Relaxed structures: Pnma HfSi(210) on I4/mmm Ca4P2O(001)

2 cells of HfSi(210) on 5 of Ca4P2O(001), with [001] along [2-10]; the film is strained by −1.5% and −4.0% in the plane and +1.3% along its normal. The learned potential PET-MAD placed the film on the substrate, for up to three pairs of terminations. DFT then relaxed up to 6 Å on each side of the interface, with the rest of the substrate held and the rest of the film rigid, and the same atoms of each slab alone.

The interface (60 Ca, 40 Hf, 15 O, 30 P and 40 Si atoms), relaxed in r2SCAN+rVV10:
185
Lattice="4.4829 8.9659 0 -8.9659 4.4829 0 0 0 48" pbc="T T F"
Ca 0.003 0.005 7.233
Ca -4.48 4.488 7.233
Ca 0.002 4.488 7.233
Ca -4.48 8.971 7.233
Ca 0.003 8.971 7.233
P -2.247 2.239 7.681
P -6.73 6.722 7.681
P -2.247 6.722 7.681
P 2.236 6.722 7.681
P -2.247 11.205 7.681
Ca -0.003 2.241 9.746
Ca -6.727 4.482 9.743
O -4.484 4.481 9.702
Ca -2.244 4.482 9.743
O -0.001 4.481 9.702
Ca 2.239 4.482 9.743
Ca -4.486 6.724 9.746
Ca -0.003 6.724 9.746
O -4.484 8.964 9.702
Ca -2.244 8.965 9.743
O -0.001 8.964 9.702
Ca 2.239 8.965 9.743
O 4.482 8.964 9.702
Ca -4.486 11.207 9.746
Ca -0.003 11.207 9.746
P -2.241 2.241 11.803
P -6.724 6.724 11.803
P -2.241 6.724 11.803
P 2.241 6.724 11.803
P -2.241 11.207 11.803
Ca 0 0 12.362
Ca -4.483 4.483 12.362
Ca 0 4.483 12.362
Ca -4.483 8.966 12.362
Ca 0 8.966 12.362
Ca -2.241 2.241 14.665
Ca -6.724 6.724 14.665
Ca -2.241 6.724 14.665
Ca 2.241 6.724 14.665
Ca -2.241 11.207 14.665
P 0 0 15.225
P -4.483 4.483 15.225
P 0 4.483 15.225
P -4.483 8.966 15.225
P 0 8.966 15.225
Ca -4.483 2.241 17.266
O -2.241 2.241 17.266
Ca 0 2.241 17.266
Ca -6.724 4.483 17.266
Ca -2.241 4.483 17.266
Ca 2.241 4.483 17.266
O -6.724 6.724 17.266
Ca -4.483 6.724 17.266
O -2.241 6.724 17.266
Ca 0 6.724 17.266
O 2.241 6.724 17.266
Ca -2.242 8.966 17.266
Ca 2.241 8.966 17.266
Ca -4.483 11.207 17.266
O -2.241 11.207 17.266
P 0 0 19.306
P -4.483 4.483 19.306
P 0 4.483 19.306
P -4.483 8.966 19.306
P 0 8.966 19.306
Ca -2.241 2.241 19.866
Ca -6.724 6.724 19.866
Ca -2.241 6.724 19.866
Ca 2.241 6.724 19.866
Ca -2.241 11.207 19.866
Ca 0 0 22.169
Ca -4.483 4.483 22.169
Ca 0 4.483 22.169
Ca -4.483 8.966 22.169
Ca 0 8.966 22.169
P -2.241 2.241 22.729
P -6.724 6.724 22.729
P -2.241 6.724 22.729
P 2.241 6.724 22.729
P -2.241 11.207 22.729
Ca -0.004 2.265 24.621
Ca -2.271 4.493 24.646
O -0.002 4.52 24.597
Ca 0.02 6.723 24.635
O -8.937 4.494 24.71
O -4.512 4.472 24.729
O 0.016 8.925 24.712
Ca -6.727 4.505 24.845
Ca 2.255 4.535 24.75
Ca -4.522 6.715 24.776
Ca -2.234 8.927 24.813
O -4.47 8.957 24.779
Ca 2.273 8.963 24.762
Ca 0.028 11.172 24.787
Ca -4.43 11.217 24.884
P -2.191 2.363 26.641
P -2.298 6.632 26.821
P -6.946 6.884 26.815
P 2.442 6.796 26.87
Ca -0.157 4.442 27.046
P -1.934 10.999 27.048
Ca 0.046 8.614 27.295
Ca -0.17 0.464 27.371
Ca -4.307 4.314 27.352
Ca -4.639 8.785 27.39
Si -3.05 10.745 29.337
Si -5.166 6.275 29.536
Si 1.895 9.419 29.549
Hf -2.508 6.269 29.569
Si -0.257 4.938 29.71
Hf 3.471 7.231 29.672
Hf -7.55 7.263 29.725
Hf -0.38 10.719 29.848
Si -0.335 0.891 30.292
Hf -1.928 3.011 30.276
Si -4.265 4.229 30.32
Si -2.062 8.714 30.305
Hf -6.925 4.2 30.369
Si 1.913 5.348 30.385
Hf 0.333 7.501 30.491
Hf -4.671 8.707 30.52
Si -2.794 4.981 32.11
Si -4.558 12.684 32.103
Si -6.806 8.201 32.174
Si -0.591 9.459 32.171
Hf -5.189 6.09 32.326
Hf 2.075 9.434 32.317
Hf -2.978 10.578 32.318
Hf -0.165 4.964 32.375
Hf 0.496 1.813 32.856
Hf -4.532 2.972 32.858
Hf 2.751 6.303 32.884
Hf -2.284 7.447 32.875
Si -1.897 2.946 33.017
Si -6.877 4.205 33.045
Si 0.347 7.427 33.091
Si -4.627 8.682 33.093
Si -0.384 3.737 34.735
Si -4.381 7.006 34.742
Si 1.857 8.22 34.735
Si -2.139 11.489 34.742
Hf -2.781 4.877 34.894
Hf -6.709 8.238 34.9
Hf -0.539 9.36 34.894
Hf -4.468 12.721 34.9
Hf -2.1 1.728 35.441
Hf -6.029 5.082 35.436
Hf 0.141 6.211 35.441
Hf -3.787 9.565 35.436
Si 0.542 1.745 35.598
Si -4.429 2.954 35.593
Si 2.783 6.228 35.598
Si -2.188 7.437 35.593
Si -1.979 5.776 37.266
Si -6.947 7.045 37.264
Si 0.262 10.259 37.266
Si -4.706 11.527 37.264
Hf -0.384 3.664 37.46
Hf -4.303 7.035 37.46
Hf 1.857 8.147 37.46
Hf -2.062 11.518 37.46
Hf -3.644 3.891 38.016
Hf -8.682 5.025 38.022
Hf -1.403 8.374 38.016
Hf -6.441 9.508 38.022
Si -2.066 1.752 38.137
Si -6.024 5.043 38.134
Si 0.176 6.235 38.137
Si -3.783 9.526 38.134
Hf -1.953 5.84 39.915
Hf -6.983 6.983 39.913
Hf 0.289 10.322 39.915
Hf -4.742 11.466 39.913
Si 0.426 4.635 40.025
Si -4.592 5.804 40.021
Si 2.668 9.118 40.025
Si -2.351 10.287 40.021
Hf -1.275 2.729 40.449
Hf 0.966 7.212 40.449
Hf -6.328 3.826 40.451
Hf -4.087 8.309 40.451
Si -3.639 3.801 40.876
Si -8.603 5.076 40.879
Si -1.397 8.284 40.876
Si -6.362 9.559 40.879

The strained slab of Pnma HfSi(210) alone (40 Hf and 40 Si atoms), relaxed in r2SCAN+rVV10:
80
Lattice="4.4829 8.9659 0 -8.9659 4.4829 0 0 0 25.6" pbc="T T F"
Si -0.276 4.931 7.081
Si -5.225 6.238 7.083
Si 1.966 9.413 7.081
Si -2.984 10.721 7.083
Hf 1.373 2.811 7.51
Hf -2.54 6.192 7.51
Hf 3.614 7.294 7.51
Hf -0.299 10.675 7.51
Si -0.327 0.907 7.907
Si -4.278 4.211 7.907
Si 1.915 5.389 7.907
Si -2.037 8.694 7.907
Hf -1.899 3.036 8.04
Hf -6.925 4.191 8.039
Hf 0.343 7.519 8.04
Hf -4.683 8.674 8.039
Si -2.826 4.959 9.809
Si -6.779 8.262 9.809
Si -0.585 9.442 9.809
Si -4.537 12.745 9.809
Hf -0.163 4.978 9.944
Hf -5.195 6.121 9.946
Hf 2.079 9.461 9.944
Hf -2.954 10.604 9.946
Hf 0.52 1.856 10.497
Hf -4.531 2.965 10.498
Hf 2.761 6.339 10.497
Hf -2.289 7.447 10.498
Si -1.889 2.951 10.692
Si -6.85 4.235 10.689
Si 0.353 7.434 10.692
Si -4.609 8.718 10.689
Si -0.387 3.769 12.366
Si -4.383 7.037 12.374
Si 1.855 8.252 12.366
Si -2.142 11.52 12.374
Hf -2.784 4.909 12.526
Hf -6.712 8.27 12.531
Hf -0.542 9.392 12.526
Hf -4.47 12.753 12.531
Hf -2.103 1.76 13.073
Hf -6.031 5.114 13.067
Hf 0.139 6.243 13.073
Hf -3.79 9.597 13.067
Si 0.539 1.777 13.23
Si -4.432 2.986 13.225
Si 2.781 6.26 13.23
Si -2.191 7.469 13.225
Si -1.982 5.808 14.898
Si -6.95 7.077 14.895
Si 0.259 10.29 14.898
Si -4.708 11.559 14.895
Hf -0.387 3.696 15.091
Hf -4.306 7.067 15.092
Hf 1.854 8.179 15.091
Hf -2.064 11.55 15.092
Hf -3.647 3.923 15.647
Hf -1.405 8.406 15.647
Hf 0.281 0.574 15.654
Hf 2.522 5.057 15.654
Si -2.068 1.784 15.769
Si -6.027 5.075 15.766
Si 0.173 6.266 15.769
Si -3.785 9.558 15.766
Hf -1.955 5.872 17.547
Hf -6.986 7.015 17.545
Hf 0.286 10.354 17.547
Hf -4.744 11.498 17.545
Si 0.424 4.667 17.656
Si -4.595 5.836 17.653
Si 2.665 9.15 17.656
Si -2.354 10.319 17.653
Hf -1.278 2.761 18.081
Hf -6.331 3.858 18.082
Hf 0.964 7.244 18.081
Hf -4.089 8.341 18.082
Si -3.641 3.833 18.507
Si -8.606 5.108 18.511
Si -1.4 8.316 18.507
Si -6.364 9.591 18.511
